Relaxed structures: Pm-3m ScF3(110) on P41212 SiO2(100)

3 cells of ScF3(110) on 2 of SiO2(100), with [1-11] along [001]; the film is strained by +0.3% and −1.8% in the plane and +1.0% along its normal. The learned potential PET-MAD placed the film on the substrate, for up to three pairs of terminations. DFT then relaxed up to 6 Å on each side of the interface, with the rest of the substrate held and the rest of the film rigid, and the same atoms of each slab alone.

The strained slab of Pm-3m ScF3(110) alone (63 F and 21 Sc atoms), relaxed in r2SCAN+rVV10:
84
Lattice="0 6.8552 0 -9.9073 0 0 0 0 34.56" pbc="T T F"
F -1.696 0.349 6.975
F -5.087 2.493 6.967
F -8.532 4.673 6.987
Sc -1.733 0.316 8.792
Sc -5.047 2.584 8.783
Sc -8.359 4.861 8.788
F -6.653 3.795 8.927
F -3.416 1.413 8.973
F -0.065 6.053 8.998
F -5.947 1.417 10.124
F -0.881 1.58 10.076
F -9.179 3.654 10.133
F -4.136 3.816 10.074
F -2.591 5.929 10.107
F -7.446 6.123 10.064
Sc -6.701 0.299 11.601
F -8.368 1.419 11.646
Sc -0.094 2.585 11.612
Sc -3.393 4.87 11.6
F -5.044 6.017 11.622
F -1.739 3.733 11.653
F -5.873 1.442 13.032
F -0.919 1.442 13.032
F -9.175 3.727 13.032
F -4.222 3.727 13.032
F -7.524 6.012 13.032
F -2.57 6.012 13.032
Sc -1.745 0.299 14.471
F -3.396 1.442 14.471
Sc -5.047 2.584 14.471
F -6.698 3.727 14.471
Sc -8.35 4.869 14.471
F -0.094 6.012 14.471
F -5.873 1.442 15.91
F -0.919 1.442 15.91
F -9.175 3.727 15.91
F -4.222 3.727 15.91
F -7.524 6.012 15.91
F -2.57 6.012 15.91
Sc -6.698 0.299 17.349
F -8.35 1.442 17.349
Sc -0.094 2.584 17.349
F -1.745 3.727 17.349
Sc -3.396 4.869 17.349
F -5.047 6.012 17.349
F -5.873 1.442 18.788
F -0.919 1.442 18.788
F -9.175 3.727 18.788
F -4.222 3.727 18.788
F -7.524 6.012 18.788
F -2.57 6.012 18.788
Sc -1.745 0.299 20.227
F -3.396 1.442 20.227
Sc -5.047 2.584 20.227
F -6.698 3.727 20.227
Sc -8.35 4.869 20.227
F -0.094 6.012 20.227
F -5.873 1.442 21.666
F -0.919 1.442 21.666
F -9.175 3.727 21.666
F -4.222 3.727 21.666
F -7.524 6.012 21.666
F -2.57 6.012 21.666
Sc -6.695 0.299 23.097
F -8.347 1.441 23.073
Sc -0.09 2.584 23.097
F -1.742 3.726 23.073
Sc -3.392 4.869 23.097
F -5.044 6.012 23.073
F -0.958 1.39 24.474
F -4.261 3.675 24.474
F -7.563 5.96 24.474
F -5.992 1.276 24.676
F -9.294 3.561 24.676
F -2.69 5.846 24.676
Sc -1.743 0.312 25.912
F -3.536 1.254 25.883
Sc -5.045 2.597 25.912
F -6.838 3.539 25.883
Sc -8.348 4.882 25.912
F -0.233 5.824 25.883
F -1.341 0.898 27.598
F -4.643 3.183 27.598
F -7.946 5.468 27.598

The interface (63 F, 64 O, 21 Sc and 32 Si atoms), relaxed in r2SCAN+rVV10:
180
Lattice="0 6.8552 0 -9.9073 0 0 0 0 53.76" pbc="T T F"
O -8.771 3.572 7.05
O -3.817 3.572 7.05
O -9.279 6.293 7.53
O -4.325 6.293 7.53
O -6.868 5.474 7.61
O -1.915 5.474 7.61
Si -8.415 4.84 7.813
Si -3.462 4.84 7.813
Si -5.82 6.593 7.855
Si -0.867 6.593 7.855
O -6.242 1.179 8.321
O -1.288 1.179 8.321
O -8.565 4.765 9.47
O -3.611 4.765 9.47
Si -6.471 1.758 9.846
Si -1.517 1.758 9.846
O -8.001 2.177 10.042
O -3.048 2.177 10.042
O -5.515 3.012 10.13
O -0.561 3.012 10.13
Si -8.929 3.47 10.352
Si -3.975 3.47 10.352
O -6.112 0.462 10.754
O -1.158 0.462 10.754
O -8.733 3.877 11.902
O -3.779 3.877 11.902
Si -5.918 0 12.297
Si -0.964 0 12.297
O -9.338 6.405 12.507
O -4.385 6.405 12.507
O -6.862 5.591 12.635
O -1.908 5.591 12.635
Si -8.395 5.141 12.845
Si -3.441 5.141 12.845
O -6.256 1.264 13.241
O -1.303 1.264 13.241
O -8.605 4.691 14.379
O -3.651 4.691 14.379
Si -6.466 1.714 14.774
Si -1.513 1.714 14.774
O -7.999 2.164 14.984
O -3.046 2.164 14.984
O -5.523 2.978 15.112
O -0.569 2.978 15.112
Si -8.943 3.428 15.322
Si -3.989 3.428 15.322
O -6.128 0.45 15.718
O -1.174 0.45 15.718
O -8.733 3.877 16.855
O -3.779 3.877 16.855
Si -5.918 0 17.251
Si -0.964 0 17.251
O -9.338 6.405 17.461
O -4.385 6.405 17.461
O -6.862 5.591 17.589
O -1.908 5.591 17.589
Si -8.395 5.141 17.799
Si -3.441 5.141 17.799
O -6.256 1.264 18.195
O -1.303 1.264 18.195
O -8.605 4.691 19.332
O -3.651 4.691 19.332
Si -6.466 1.714 19.728
Si -1.513 1.714 19.728
O -7.999 2.164 19.938
O -3.046 2.164 19.938
O -5.523 2.978 20.066
O -0.569 2.978 20.066
Si -8.943 3.428 20.276
Si -3.989 3.428 20.276
O -1.116 0.483 20.677
O -6.147 0.538 20.781
O -3.785 3.815 21.826
O -8.709 3.862 21.807
Si -0.884 6.735 22.147
O -1.742 5.368 22.228
O -4.23 6.387 22.18
Si -5.798 6.794 22.239
O -9.219 6.422 22.343
O -6.746 5.499 22.456
Si -3.293 5.146 22.591
Si -8.294 5.143 22.699
O -1.45 0.855 23.28
O -6.017 0.915 23.49
O -8.581 4.696 24.229
O -3.434 4.892 24.19
O -5.561 3.325 24.345
O -0.596 2.906 24.557
Si -1.631 1.649 24.668
Si -6.317 1.904 24.728
O -7.928 2.156 24.692
O -3.127 2.285 24.652
Si -4.056 3.567 24.838
Si -9.005 3.309 24.899
O -1.398 0.783 25.98
O -5.75 1.548 26.174
F -4.092 3.872 26.438
F -9.062 3.589 26.497
F -7.691 6.141 26.551
Sc -1.705 0.32 27.84
Sc -5.143 2.445 27.811
F -6.644 3.79 27.8
F -3.389 1.434 27.88
Sc -8.273 5.007 27.89
F -0.249 5.805 27.883
F -2.698 5.941 29.103
F -5.976 1.364 29.218
F -0.819 1.454 29.174
F -9.109 3.678 29.274
F -4.267 3.655 29.277
F -7.617 6 29.44
Sc -0.067 2.607 30.693
F -1.739 3.731 30.654
Sc -3.415 4.844 30.656
F -5.039 6.021 30.702
Sc -6.697 0.305 30.751
F -8.347 1.448 30.775
F -5.869 1.446 32.135
F -0.915 1.446 32.135
F -9.171 3.731 32.135
F -4.218 3.731 32.135
F -7.52 6.016 32.135
F -2.567 6.016 32.135
Sc -1.741 0.303 33.574
F -3.392 1.446 33.574
Sc -5.043 2.588 33.574
F -6.695 3.731 33.574
Sc -8.346 4.873 33.574
F -0.09 6.016 33.574
F -5.869 1.446 35.013
F -0.915 1.446 35.013
F -9.171 3.731 35.013
F -4.218 3.731 35.013
F -7.52 6.016 35.013
F -2.567 6.016 35.013
Sc -6.695 0.303 36.452
F -8.346 1.446 36.452
Sc -0.09 2.588 36.452
F -1.741 3.731 36.452
Sc -3.392 4.873 36.452
F -5.043 6.016 36.452
F -5.869 1.446 37.891
F -0.915 1.446 37.891
F -9.171 3.731 37.891
F -4.218 3.731 37.891
F -7.52 6.016 37.891
F -2.567 6.016 37.891
Sc -1.741 0.303 39.33
F -3.392 1.446 39.33
Sc -5.043 2.588 39.33
F -6.695 3.731 39.33
Sc -8.346 4.873 39.33
F -0.09 6.016 39.33
F -5.869 1.446 40.769
F -0.915 1.446 40.769
F -9.171 3.731 40.769
F -4.218 3.731 40.769
F -7.52 6.016 40.769
F -2.567 6.016 40.769
Sc -6.691 0.304 42.199
F -8.343 1.446 42.176
Sc -0.086 2.589 42.199
F -1.738 3.731 42.176
Sc -3.389 4.874 42.199
F -5.04 6.016 42.176
F -0.954 1.394 43.577
F -4.257 3.679 43.577
F -7.559 5.964 43.577
F -5.988 1.28 43.779
F -9.291 3.565 43.779
F -2.686 5.85 43.779
Sc -1.739 0.316 45.015
F -3.532 1.258 44.985
Sc -5.041 2.601 45.015
F -6.835 3.543 44.985
Sc -8.344 4.886 45.015
F -0.23 5.828 44.985
F -1.337 0.902 46.7
F -4.639 3.188 46.7
F -7.942 5.473 46.7
